Relaxed structures from a DFT study of the reaction H* + H* → H2(g) (recombinative desorption) at two neighbouring rebonded atoms at a step's foot (Si-H and Ge-H) on otherwise clean Si(001)-2×1 with rebonded SB steps

They can include metastable forms and reference structures, such as a clean host or a free molecule. Learned potentials proposed many of the starting structures, and made any amorphous part.

A slab (GeH64Si203), relaxed in r2SCAN+rVV10 with the first 128 atoms held:
268
Lattice="15.3748 0 0 0 30.7495 0 0 0 22.5" pbc="T T F"
H 1.922 0.789 6
H 5.766 0.789 6
H 9.609 0.789 6
H 13.453 0.789 6
H 1.922 3.055 6
H 5.766 3.055 6
H 9.609 3.055 6
H 13.453 3.055 6
H 1.922 4.633 6
H 5.766 4.633 6
H 9.609 4.633 6
H 13.453 4.633 6
H 1.922 6.899 6
H 5.766 6.899 6
H 9.609 6.899 6
H 13.453 6.899 6
H 1.922 8.476 6
H 5.766 8.476 6
H 9.609 8.476 6
H 13.453 8.476 6
H 1.922 10.742 6
H 5.766 10.742 6
H 9.609 10.742 6
H 13.453 10.742 6
H 1.922 12.32 6
H 5.766 12.32 6
H 9.609 12.32 6
H 13.453 12.32 6
H 1.922 14.586 6
H 5.766 14.586 6
H 9.609 14.586 6
H 13.453 14.586 6
H 1.922 16.164 6
H 5.766 16.164 6
H 9.609 16.164 6
H 13.453 16.164 6
H 1.922 18.43 6
H 5.766 18.43 6
H 9.609 18.43 6
H 13.453 18.43 6
H 1.922 20.007 6
H 5.766 20.007 6
H 9.609 20.007 6
H 13.453 20.007 6
H 1.922 22.273 6
H 5.766 22.273 6
H 9.609 22.273 6
H 13.453 22.273 6
H 1.922 23.851 6
H 5.766 23.851 6
H 9.609 23.851 6
H 13.453 23.851 6
H 1.922 26.117 6
H 5.766 26.117 6
H 9.609 26.117 6
H 13.453 26.117 6
H 1.922 27.695 6
H 5.766 27.695 6
H 9.609 27.695 6
H 13.453 27.695 6
H 1.922 29.961 6
H 5.766 29.961 6
H 9.609 29.961 6
H 13.453 29.961 6
Si 1.922 1.922 6.968
Si 5.766 1.922 6.968
Si 9.609 1.922 6.968
Si 13.453 1.922 6.968
Si 1.922 5.766 6.968
Si 5.766 5.766 6.968
Si 9.609 5.766 6.968
Si 13.453 5.766 6.968
Si 1.922 9.609 6.968
Si 5.766 9.609 6.968
Si 9.609 9.609 6.968
Si 13.453 9.609 6.968
Si 1.922 13.453 6.968
Si 5.766 13.453 6.968
Si 9.609 13.453 6.968
Si 13.453 13.453 6.968
Si 1.922 17.297 6.968
Si 5.766 17.297 6.968
Si 9.609 17.297 6.968
Si 13.453 17.297 6.968
Si 1.922 21.14 6.968
Si 5.766 21.14 6.968
Si 9.609 21.14 6.968
Si 13.453 21.14 6.968
Si 1.922 24.984 6.968
Si 5.766 24.984 6.968
Si 9.609 24.984 6.968
Si 13.453 24.984 6.968
Si 1.922 28.828 6.968
Si 5.766 28.828 6.968
Si 9.609 28.828 6.968
Si 13.453 28.828 6.968
Si 0 1.922 8.327
Si 3.844 1.922 8.327
Si 7.687 1.922 8.327
Si 11.531 1.922 8.327
Si 0 5.766 8.327
Si 3.844 5.766 8.327
Si 7.687 5.766 8.327
Si 11.531 5.766 8.327
Si 0 9.609 8.327
Si 3.844 9.609 8.327
Si 7.687 9.609 8.327
Si 11.531 9.609 8.327
Si 0 13.453 8.327
Si 3.844 13.453 8.327
Si 7.687 13.453 8.327
Si 11.531 13.453 8.327
Si 0 17.297 8.327
Si 3.844 17.297 8.327
Si 7.687 17.297 8.327
Si 11.531 17.297 8.327
Si 0 21.14 8.327
Si 3.844 21.14 8.327
Si 7.687 21.14 8.327
Si 11.531 21.14 8.327
Si 0 24.984 8.327
Si 3.844 24.984 8.327
Si 7.687 24.984 8.327
Si 11.531 24.984 8.327
Si 0 28.828 8.327
Si 3.844 28.828 8.327
Si 7.687 28.828 8.327
Si 11.531 28.828 8.327
Si 0 3.833 9.615
Si 7.686 3.834 9.614
Si 3.842 3.854 9.614
Si 11.529 3.854 9.615
Si 0.006 11.53 9.623
Si 3.893 11.513 9.622
Si 7.707 11.53 9.622
Si 11.58 11.516 9.616
Si 0.012 26.907 9.618
Si 3.892 26.922 9.62
Si 7.701 26.907 9.618
Si 11.577 26.923 9.619
Si 3.849 15.376 9.673
Si 7.648 15.373 9.668
Si 11.537 15.378 9.675
Si 15.337 15.376 9.673
Si 3.875 19.219 9.718
Si 7.658 19.219 9.709
Si 11.568 19.219 9.714
Si 15.346 19.219 9.709
Si 3.848 23.062 9.673
Si 7.645 23.065 9.667
Si 11.535 23.06 9.675
Si 15.335 23.062 9.674
Si 0 7.703 9.792
Si 3.841 7.708 9.781
Si 7.682 7.703 9.791
Si 11.527 7.709 9.782
Si 3.84 30.736 9.793
Si 7.685 30.723 9.783
Si 11.527 30.736 9.793
Si 15.372 30.724 9.783
Si 1.922 3.843 10.939
Si 5.764 3.843 10.938
Si 9.606 3.842 10.938
Si 13.453 3.842 10.938
Si 1.952 11.489 10.889
Si 9.652 11.498 10.89
Si 1.954 26.948 10.887
Si 9.643 26.935 10.889
Si 5.809 11.57 10.978
Si 13.481 11.571 10.979
Si 1.904 15.357 10.965
Si 9.585 15.361 10.96
Si 1.917 19.219 11.013
Si 9.611 19.221 11.002
Si 1.902 23.081 10.964
Si 9.582 23.076 10.957
Si 5.804 26.868 10.972
Si 13.489 26.863 10.971
Si 5.744 15.41 11.076
Si 13.432 15.418 11.084
Si 5.743 23.03 11.076
Si 13.43 23.022 11.084
Si 1.924 7.732 11.227
Si 5.756 7.747 11.228
Si 9.603 7.736 11.221
Si 13.449 7.75 11.221
Si 5.773 19.22 11.185
Si 13.462 19.221 11.184
Si 1.911 30.702 11.228
Si 5.768 30.686 11.227
Si 9.598 30.699 11.228
Si 13.455 30.687 11.226
Si 1.931 13.386 12.204
Si 9.626 13.393 12.208
Si 9.613 25.04 12.207
Si 1.928 25.051 12.205
Si 1.901 17.267 12.316
Si 9.587 17.272 12.303
Si 1.9 21.171 12.314
Si 9.586 21.172 12.304
Si 13.348 5.686 12.45
Si 5.739 13.456 12.362
Si 13.416 13.461 12.362
Si 5.737 24.985 12.36
Si 13.421 24.981 12.359
Si 1.813 2.01 12.456
Si 5.866 2.002 12.453
Si 9.497 2.008 12.457
Si 13.554 2.002 12.455
Si 2.032 5.676 12.458
Si 5.654 5.682 12.456
Si 9.709 5.679 12.453
Si 2.015 9.787 12.541
Si 9.681 9.791 12.53
Si 2.001 28.645 12.539
Si 9.685 28.639 12.542
Si 5.648 9.806 12.562
Si 13.351 9.804 12.55
Si 5.774 17.254 12.555
Si 13.455 17.265 12.567
Si 5.774 21.188 12.555
Si 13.455 21.177 12.568
Si 5.662 28.626 12.555
Si 13.348 28.624 12.552
Si 3.842 2.903 13.192
Si 11.527 2.896 13.191
Si 7.682 4.781 13.187
Si 15.373 4.788 13.186
Si 0.001 10.698 13.322
Si 7.675 10.704 13.326
Si 15.369 27.733 13.345
Si 7.681 27.729 13.352
Si 3.805 12.934 13.616
Si 11.487 13.009 13.642
Si 0.037 13.155 13.565
Si 7.735 13.168 13.57
Si 0.037 25.279 13.57
Si 7.727 25.275 13.576
Si 3.804 25.509 13.615
Si 11.486 25.473 13.619
Si 0.102 17.107 13.838
Si 3.745 17.126 13.799
Si 7.789 17.063 13.827
Si 11.412 17.219 13.8
Si 11.411 21.249 13.796
Si 0.103 21.332 13.837
Si 3.744 21.315 13.796
Si 7.789 21.391 13.827
Si 7.68 2.552 13.907
Si 15.371 2.56 13.902
Si 3.844 5.132 13.914
Si 11.53 5.127 13.891
Si 3.813 10.445 13.993
Si 3.814 28.001 13.993
Si 11.501 27.976 13.979
Ge 11.494 10.429 14.115
Si 2.883 14.947 14.411
Si 10.577 15.029 14.428
Si 2.881 23.495 14.409
Si 10.575 23.452 14.424
Si 2.913 19.221 14.545
Si 8.514 19.228 14.567
Si 0.692 19.22 14.81
Si 10.735 19.234 14.877
Si 0.658 15.021 15.005
Si 8.351 15.021 15.045
Si 0.657 23.415 15.01
Si 8.347 23.432 15.059
